Relaxed surfaces of MnCoB2 (Pmc21)

Miller indices refer to the conventional cell with roughly a = 3.0 Å, b = 4.0 Å, c = 5.4 Å. A slab's termination, or an adsorbate's site, needn't be the most stable one. Unless it was free, the lattice is the bulk crystal's, which may come from another functional.

A (021) slab (24 B, 12 Co and 12 Mn atoms, net moment 38.8 μB), relaxed in r2SCAN with the first 16 atoms held:
48
Lattice="2.977 0 0 0 11.5577 0 0 0 24.4959" pbc="T T F"
B 0 8.177 10.896
B 0 11.058 10.872
Mn 0 1.65 11.156
Mn 0 4.539 11.157
Co 1.489 6.692 11.386
Co 1.489 9.607 11.456
B 1.489 0.159 11.628
B 1.489 3.096 11.758
B 0 5.962 12.738
B 0 3.082 12.762
Mn 0 8.112 13.022
Mn 0 11.002 13.023
Co 1.489 1.596 13.252
Co 1.489 4.512 13.322
B 1.489 6.621 13.494
B 1.489 9.558 13.624
B 0 9.302 7.06
B 0 6.883 7.197
B 1.489 9.965 7.157
Mn 0 3.107 7.287
Mn 0 11.514 7.353
Co 1.489 5.429 7.689
Co 1.489 8.004 7.749
B 1.489 1.535 8.006
B 0 1.525 8.928
B 0 4.615 9.007
Mn 0 9.59 9.232
Mn 0 6.719 9.337
Co 1.489 3.139 9.484
Co 1.489 0.162 9.571
B 1.489 5.246 9.81
B 1.489 8.168 9.906
B 0 0.828 14.615
B 0 9.532 14.646
Mn 0 2.99 14.905
Mn 0 5.931 14.924
Co 1.489 8.031 15.144
Co 1.489 10.905 15.193
B 1.489 1.443 15.382
B 1.489 4.446 15.5
B 0 4.42 16.575
Mn 0 0.774 16.854
Co 1.489 2.975 16.92
Co 1.489 5.916 16.937
Mn 0 9.552 16.942
B 0 7.379 17.077
B 1.489 7.987 17.288
B 1.489 10.958 17.255
